Relaxed structures: I41/amd TiO2(101) on Pnma K2SO4(010)

4 cells of TiO2(101) on 1 of K2SO4(010), with [010] along [100]; the film is strained by −2.6% and −3.1% in the plane and +3.0% along its normal. The learned potential PET-MAD placed the film on the substrate, for up to three pairs of terminations. DFT then relaxed up to 6 Å on each side of the interface, with the rest of the substrate held and the rest of the film rigid, and the same atoms of each slab alone.

The interface (28 K, 152 O, 14 S and 48 Ti atoms), relaxed in r2SCAN+rVV10:
242
Lattice="7.3753 0 0 0 9.9218 0 0 0 56" pbc="T T F"
O 2.382 1.346 7.495
O 6.072 3.616 7.494
K 4.981 1.244 8.497
K 1.297 3.714 8.502
O 0.308 0.713 8.623
O 3.998 4.25 8.619
S 5.483 4.301 8.649
S 1.793 0.662 8.651
O 5.931 5.722 8.702
O 2.242 9.162 8.705
K 3.595 6.927 8.824
K 7.28 7.959 8.828
O 2.264 1.343 9.902
O 5.953 3.622 9.901
O 1.419 6.358 10.247
O 5.102 8.534 10.245
O 5.206 0.654 11.524
K 0.122 1.996 11.488
K 3.811 2.965 11.489
O 1.518 4.308 11.516
S 1.961 5.723 11.479
O 3.436 5.821 11.476
K 6.139 5.846 11.54
K 2.447 9.035 11.541
O 7.12 9.058 11.476
S 5.646 9.16 11.481
O 1.419 6.425 12.671
O 5.104 8.455 12.671
O 2.238 1.477 13.151
O 5.925 3.484 13.151
O 0.246 0.832 14.359
S 1.719 0.795 14.359
K 4.94 0.895 14.359
K 1.252 4.066 14.359
O 3.933 4.128 14.359
S 5.407 4.166 14.359
O 5.897 5.567 14.359
K 3.598 6.963 14.359
K 7.286 7.92 14.359
O 2.209 9.316 14.359
O 2.238 1.477 15.567
O 5.925 3.484 15.567
O 1.45 6.438 15.989
O 5.138 8.445 15.989
O 5.166 0.606 17.197
K 0.09 2.002 17.197
K 3.777 2.959 17.197
O 1.478 4.355 17.197
S 1.969 5.756 17.197
O 3.442 5.793 17.197
K 6.123 5.856 17.197
K 2.436 9.027 17.197
S 5.656 9.127 17.197
O 7.13 9.089 17.197
O 1.45 6.438 18.405
O 5.138 8.445 18.405
O 2.238 1.477 18.827
O 5.925 3.484 18.827
O 0.246 0.832 20.035
S 1.719 0.795 20.035
K 4.94 0.895 20.035
K 1.252 4.066 20.035
O 3.933 4.128 20.035
S 5.407 4.166 20.035
O 5.897 5.567 20.035
K 3.598 6.963 20.035
K 7.286 7.92 20.035
O 2.209 9.316 20.035
O 2.238 1.477 21.243
O 5.925 3.484 21.243
O 1.355 6.418 21.784
O 5.11 8.498 21.811
K 6.147 6.006 22.699
K 2.476 8.851 22.693
O 1.536 4.238 22.805
O 3.434 5.774 22.809
O 7.169 9.238 22.833
O 5.177 0.711 22.948
K 0.141 2.04 22.891
K 3.827 2.966 22.933
S 1.968 5.657 22.921
S 5.7 9.235 22.97
O 1.482 6.199 24.209
O 5.292 8.6 24.243
O 6.046 3.458 24.757
O 5.534 5.794 25.112
O 1.868 8.924 25.111
O 1.928 1.41 25.283
O 3.84 4.104 25.521
S 5.267 4.429 25.576
S 1.886 0.143 26.018
K 5.369 1.172 25.966
K 3.59 7.207 26.039
K 7.274 7.485 26.04
K 1.222 3.775 26.114
O 0.633 0.059 26.844
O 3.108 9.912 26.877
O 5.782 4.337 26.978
O 5.561 7.141 28.046
O 0.074 2.296 28.166
O 3.773 2.266 28.158
O 1.884 7.18 28.182
O 5.581 0.061 28.544
O 0.141 5.05 28.73
O 3.724 5.037 28.67
Ti 5.607 5.462 28.73
Ti 0.041 0.611 28.831
Ti 3.734 0.589 28.847
Ti 1.938 5.578 29.031
O 1.887 0.217 29.182
O 0.025 8.606 29.598
O 3.756 8.607 29.616
Ti 3.781 3.27 29.726
O 1.929 3.658 29.733
Ti 5.578 8.173 29.67
Ti 0.069 3.29 29.763
O 5.608 3.744 29.761
Ti 1.885 8.306 29.796
O 5.596 6.395 30.418
O 3.899 1.449 30.491
O 7.275 1.456 30.49
O 1.941 6.424 30.579
O 0.11 3.618 31.737
O 3.725 3.619 31.735
O 1.887 8.58 31.729
O 5.593 8.572 31.684
Ti 0.057 1.847 32.402
Ti 3.754 1.857 32.399
Ti 5.597 6.819 32.356
O 1.906 1.429 32.48
O 0.061 6.413 32.526
O 3.76 6.42 32.542
Ti 1.909 6.804 32.475
O 5.593 1.468 32.605
O 0.066 0.023 33.279
O 3.746 0.016 33.273
O 1.909 5.009 33.312
O 5.598 4.982 33.262
Ti 0.065 4.613 33.43
Ti 3.752 4.613 33.43
Ti 1.908 9.574 33.43
Ti 5.596 9.574 33.43
O 0.064 2.81 34.096
O 3.752 2.81 34.096
O 1.908 7.771 34.096
O 5.595 7.771 34.096
O 1.907 0.018 35.329
O 5.595 0.018 35.329
O 0.063 4.979 35.329
O 3.751 4.979 35.329
Ti 0.063 3.176 35.995
Ti 3.751 3.176 35.995
Ti 1.907 8.137 35.995
Ti 5.595 8.137 35.995
O 1.907 2.818 36.182
O 5.595 2.818 36.182
O 0.064 7.779 36.182
O 3.751 7.779 36.182
O 0.064 1.365 36.867
O 3.751 1.365 36.867
O 1.908 6.326 36.867
O 5.595 6.326 36.867
Ti 1.908 1.007 37.054
Ti 5.596 1.007 37.054
Ti 0.065 5.968 37.054
Ti 3.752 5.968 37.054
O 0.064 4.165 37.721
O 3.752 4.165 37.721
O 1.908 9.126 37.721
O 5.595 9.126 37.721
O 1.907 1.373 38.953
O 5.595 1.373 38.953
O 0.063 6.334 38.953
O 3.751 6.334 38.953
Ti 0.063 4.532 39.619
Ti 3.751 4.532 39.619
Ti 1.907 9.493 39.619
Ti 5.595 9.493 39.619
O 1.907 4.174 39.806
O 5.595 4.174 39.806
O 0.064 9.135 39.806
O 3.751 9.135 39.806
O 0.064 2.72 40.491
O 3.751 2.72 40.491
O 1.908 7.681 40.491
O 5.595 7.681 40.491
Ti 1.908 2.362 40.679
Ti 5.596 2.362 40.679
Ti 0.065 7.323 40.679
Ti 3.752 7.323 40.679
O 1.908 0.56 41.345
O 5.595 0.56 41.345
O 0.064 5.521 41.345
O 3.752 5.521 41.345
O 1.907 2.728 42.577
O 5.595 2.728 42.577
O 0.063 7.689 42.577
O 3.751 7.689 42.577
Ti 1.907 0.926 43.243
Ti 5.595 0.926 43.243
Ti 0.063 5.887 43.243
Ti 3.751 5.887 43.243
O 0.064 0.568 43.43
O 3.751 0.568 43.43
O 1.907 5.529 43.43
O 5.595 5.529 43.43
O 0.064 4.076 44.108
O 3.751 4.076 44.108
O 1.907 9.037 44.108
O 5.595 9.037 44.108
Ti 1.909 3.675 44.246
Ti 5.597 3.675 44.246
Ti 0.066 8.636 44.246
Ti 3.753 8.636 44.246
O 1.906 1.943 44.957
O 5.594 1.943 44.957
O 0.062 6.904 44.957
O 3.75 6.904 44.957
O 1.907 4.144 46.161
O 5.595 4.144 46.161
O 0.063 9.105 46.161
O 3.751 9.105 46.161
O 0.062 1.903 46.962
O 3.75 1.903 46.962
Ti 1.904 2.306 46.994
Ti 5.592 2.306 46.994
O 1.906 6.864 46.962
O 5.593 6.864 46.962
Ti 0.061 7.267 46.994
Ti 3.748 7.267 46.994
Ti 0.061 0.041 47.738
Ti 3.749 0.041 47.738
Ti 1.905 5.002 47.738
Ti 5.593 5.002 47.738
O 1.906 0.558 48.011
O 5.594 0.558 48.011
O 0.062 5.519 48.011
O 3.75 5.519 48.011
O 1.905 3.369 48.509
O 5.593 3.369 48.509
O 0.062 8.33 48.509
O 3.749 8.33 48.509

The strained slab of I41/amd TiO2(101) alone (96 O and 48 Ti atoms), relaxed in r2SCAN+rVV10:
144
Lattice="7.3753 0 0 0 9.9218 0 0 0 33.6" pbc="T T F"
O 0.062 2.179 6.62
O 3.75 2.179 6.62
O 1.906 7.14 6.62
O 5.593 7.14 6.62
O 1.906 0.031 7.135
O 5.594 0.031 7.135
O 0.062 4.992 7.135
O 3.75 4.992 7.135
Ti 0.062 0.557 7.388
Ti 3.75 0.557 7.388
Ti 1.906 5.518 7.388
Ti 5.594 5.518 7.388
Ti 0.062 3.243 8.141
Ti 3.75 3.243 8.141
Ti 1.906 8.204 8.141
Ti 5.594 8.204 8.141
O 1.906 3.64 8.169
O 5.594 3.64 8.169
O 0.062 8.601 8.169
O 3.75 8.601 8.169
O 0.062 1.403 8.97
O 3.75 1.403 8.97
O 1.906 6.364 8.97
O 5.594 6.364 8.97
O 0.062 3.606 10.18
O 3.75 3.606 10.18
O 1.906 8.567 10.18
O 5.594 8.567 10.18
Ti 0.063 1.871 10.89
Ti 3.75 1.871 10.89
Ti 1.907 6.832 10.89
Ti 5.594 6.832 10.89
O 1.907 1.453 10.998
O 5.594 1.453 10.998
O 0.063 6.414 10.998
O 3.75 6.414 10.998
O 0.063 0.029 11.756
O 3.751 0.029 11.756
O 1.907 4.99 11.756
O 5.595 4.99 11.756
Ti 0.064 4.617 11.891
Ti 3.751 4.617 11.891
Ti 1.907 9.578 11.891
Ti 5.595 9.578 11.891
O 0.063 2.815 12.557
O 3.751 2.815 12.557
O 1.907 7.775 12.557
O 5.594 7.775 12.557
O 1.906 0.022 13.789
O 5.593 0.022 13.789
O 0.062 4.983 13.789
O 3.75 4.983 13.789
Ti 0.062 3.181 14.455
Ti 3.75 3.181 14.455
Ti 1.906 8.142 14.455
Ti 5.594 8.142 14.455
O 1.906 2.823 14.642
O 5.594 2.823 14.642
O 0.062 7.784 14.642
O 3.75 7.784 14.642
O 0.063 1.37 15.328
O 3.75 1.37 15.328
O 1.907 6.331 15.328
O 5.594 6.331 15.328
Ti 1.907 1.012 15.515
Ti 5.595 1.012 15.515
Ti 0.064 5.973 15.515
Ti 3.751 5.973 15.515
O 0.063 4.17 16.181
O 3.751 4.17 16.181
O 1.907 9.131 16.181
O 5.594 9.131 16.181
O 1.906 1.378 17.413
O 5.593 1.378 17.413
O 0.062 6.339 17.413
O 3.75 6.339 17.413
Ti 0.062 4.537 18.079
Ti 3.75 4.537 18.079
Ti 1.906 9.497 18.079
Ti 5.594 9.497 18.079
O 1.906 4.178 18.267
O 5.594 4.178 18.267
O 0.062 9.139 18.267
O 3.75 9.139 18.267
O 0.063 2.725 18.952
O 3.75 2.725 18.952
O 1.907 7.686 18.952
O 5.594 7.686 18.952
Ti 1.907 2.367 19.139
Ti 5.595 2.367 19.139
Ti 0.064 7.328 19.139
Ti 3.751 7.328 19.139
O 1.907 0.564 19.805
O 5.594 0.564 19.805
O 0.063 5.525 19.805
O 3.751 5.525 19.805
O 1.906 2.733 21.038
O 5.593 2.733 21.038
O 0.062 7.694 21.038
O 3.75 7.694 21.038
Ti 1.906 0.931 21.704
Ti 5.594 0.931 21.704
Ti 0.062 5.892 21.704
Ti 3.75 5.892 21.704
O 0.062 0.573 21.891
O 3.75 0.573 21.891
O 1.906 5.534 21.891
O 5.594 5.534 21.891
O 0.063 4.081 22.569
O 3.75 4.081 22.569
O 1.906 9.042 22.569
O 5.594 9.042 22.569
Ti 1.908 3.68 22.707
Ti 5.596 3.68 22.707
Ti 0.064 8.641 22.707
Ti 3.752 8.641 22.707
O 1.905 1.948 23.418
O 5.593 1.948 23.418
O 0.061 6.909 23.418
O 3.749 6.909 23.418
O 1.906 4.148 24.622
O 5.593 4.148 24.622
O 0.062 9.109 24.622
O 3.75 9.109 24.622
O 0.061 1.908 25.423
O 3.748 1.908 25.423
O 1.905 6.869 25.423
O 5.592 6.869 25.423
Ti 1.903 2.311 25.455
Ti 5.591 2.311 25.455
Ti 0.059 7.272 25.455
Ti 3.747 7.272 25.455
Ti 0.06 0.045 26.198
Ti 3.748 0.045 26.198
Ti 1.904 5.006 26.198
Ti 5.591 5.006 26.198
O 1.905 0.562 26.472
O 5.593 0.562 26.472
O 0.061 5.523 26.472
O 3.749 5.523 26.472
O 1.904 3.373 26.969
O 5.592 3.373 26.969
O 0.06 8.334 26.969
O 3.748 8.334 26.969
